Relaxed point defects in NbMnSi (Pnma)

Each is one defect in a periodic cell, named by the atoms that it adds and removes. Nearby atoms may have rearranged, and its site needn't be the most stable one. Unless it was free, the lattice is the bulk crystal's, which may come from another functional.

One Nb vacancy (Mn16Nb15Si16, net moment 36.2 μB), relaxed in r2SCAN:
47
Lattice="-6.3507 -7.0907 0 6.3507 -7.0907 0 6.3507 0 7.5215" pbc="T T T"
Mn 2.321 -11.511 0.469
Mn 2.327 -7.962 0.472
Mn 2.324 -4.409 0.469
Si -1.719 -7.965 0.966
Si 4.742 -7.941 0.966
Si 4.729 -4.453 0.979
Si -1.657 -4.406 0.96
Nb 0.23 -9.72 1.298
Nb 0.237 -6.202 1.299
Mn 6.592 -6.176 1.273
Nb 0.211 -2.682 1.32
Nb 3.406 -9.73 2.447
Nb -2.935 -6.169 2.431
Nb 3.399 -2.648 2.438
Nb 3.421 -6.198 2.453
Si 1.484 -11.527 2.747
Si 7.866 -7.957 2.724
Si 1.514 -7.964 2.79
Si 1.521 -4.432 2.787
Mn -0.866 -7.965 3.28
Mn 5.508 -7.969 3.275
Mn -0.865 -4.419 3.277
Mn 5.483 -4.42 3.283
Mn 0.891 -9.746 4.236
Mn 7.247 -9.731 4.232
Mn 0.888 -6.192 4.24
Mn 7.256 -6.201 4.225
Si 4.869 -9.74 4.732
Si -1.513 -6.19 4.714
Si 4.872 -6.192 4.736
Si 4.842 -2.652 4.718
Nb 2.953 -11.49 5.06
Nb 2.957 -7.959 5.072
Nb 9.295 -7.968 5.06
Nb 2.956 -4.443 5.085
Nb 6.172 -11.551 6.196
Nb -0.233 -7.959 6.189
Nb 6.126 -7.961 6.233
Nb 6.164 -4.393 6.194
Si 8.025 -9.739 6.555
Si 1.707 -9.646 6.632
Si 8.036 -6.183 6.555
Si 1.691 -6.291 6.668
Mn 10.411 -6.184 7.045
Mn 4.048 -2.647 7.049
Mn 4.066 -9.772 7.055
Mn 4.06 -6.173 7.053

One Mn vacancy (Mn15Nb16Si16, net moment 31.8 μB), relaxed in r2SCAN:
47
Lattice="-6.3507 -7.0907 0 6.3507 -7.0907 0 6.3507 0 7.5215" pbc="T T T"
Mn 2.302 -11.522 0.479
Mn -4.049 -7.978 0.479
Mn 2.289 -7.969 0.465
Mn 2.289 -4.439 0.465
Si -1.653 -7.979 0.959
Si 4.666 -7.98 0.966
Si -1.653 -4.429 0.959
Si 4.666 -4.429 0.966
Nb 0.229 -9.77 1.309
Nb 0.243 -6.204 1.302
Nb 6.575 -6.204 1.296
Nb 0.229 -2.639 1.309
Nb 3.373 -9.779 2.43
Nb -2.928 -6.204 2.437
Nb 3.373 -2.63 2.43
Nb 3.406 -6.204 2.466
Si 1.505 -7.988 2.791
Si 1.505 -4.421 2.791
Si 1.478 -11.615 2.864
Si 7.829 -7.884 2.864
Mn -0.867 -7.984 3.286
Mn 5.47 -7.995 3.288
Mn -0.867 -4.425 3.286
Mn 5.47 -4.413 3.288
Mn 0.865 -9.766 4.223
Mn 7.216 -9.734 4.223
Mn 0.87 -6.204 4.225
Si 4.841 -9.759 4.725
Si -1.516 -6.204 4.723
Si 4.898 -6.204 4.73
Si 4.841 -2.65 4.725
Nb 2.971 -11.501 5.08
Nb 2.949 -7.966 5.062
Nb 9.322 -7.999 5.08
Nb 2.949 -4.443 5.062
Nb 6.123 -11.528 6.21
Nb -0.228 -7.971 6.21
Nb 6.118 -7.987 6.202
Nb 6.118 -4.422 6.202
Si 8.018 -9.76 6.539
Si 1.667 -9.739 6.539
Si 1.672 -6.204 6.544
Si 8.004 -6.204 6.489
Mn 4.048 -9.75 7.041
Mn 4.048 -6.204 7.045
Mn 10.379 -6.204 7.043
Mn 4.048 -2.658 7.041

One Si vacancy (Mn16Nb16Si15, net moment 35.6 μB), relaxed in r2SCAN:
47
Lattice="-6.3507 -7.0907 0 6.3507 -7.0907 0 6.3507 0 7.5215" pbc="T T T"
Mn 2.231 -7.783 0.387
Mn 2.231 -4.626 0.387
Mn 2.305 -11.506 0.465
Mn -4.046 -7.994 0.465
Si -1.677 -7.978 0.977
Si 4.673 -7.968 0.96
Si -1.677 -4.431 0.977
Si 4.673 -4.441 0.96
Nb 0.22 -9.759 1.31
Nb 6.586 -6.204 1.314
Nb 0.22 -2.65 1.31
Nb 0.185 -6.204 1.358
Nb 3.404 -9.744 2.444
Nb 3.408 -6.204 2.441
Nb 3.404 -2.665 2.444
Nb -2.96 -6.204 2.454
Si 1.51 -11.526 2.793
Si 1.506 -7.986 2.789
Si 7.861 -7.973 2.793
Si 1.506 -4.422 2.789
Mn -0.869 -7.987 3.29
Mn 5.476 -7.975 3.288
Mn -0.869 -4.421 3.29
Mn 5.476 -4.434 3.288
Mn 0.87 -9.762 4.239
Mn 7.221 -9.737 4.239
Mn 0.888 -6.204 4.233
Mn 7.259 -6.204 4.316
Si 4.841 -9.748 4.732
Si -1.491 -6.204 4.705
Si 4.843 -6.204 4.747
Si 4.841 -2.661 4.732
Nb 2.975 -11.538 5.094
Nb 2.939 -7.985 5.07
Nb 9.326 -7.961 5.094
Nb 2.939 -4.424 5.07
Nb 6.145 -11.523 6.207
Nb -0.206 -7.976 6.207
Nb 6.105 -7.98 6.214
Nb 6.105 -4.429 6.214
Si 1.669 -9.786 6.558
Si 8.02 -9.713 6.558
Si 1.682 -6.204 6.558
Mn 4.053 -9.746 7.048
Mn 10.428 -6.204 6.991
Mn 4.053 -2.663 7.048
Mn 4.053 -6.204 7.056
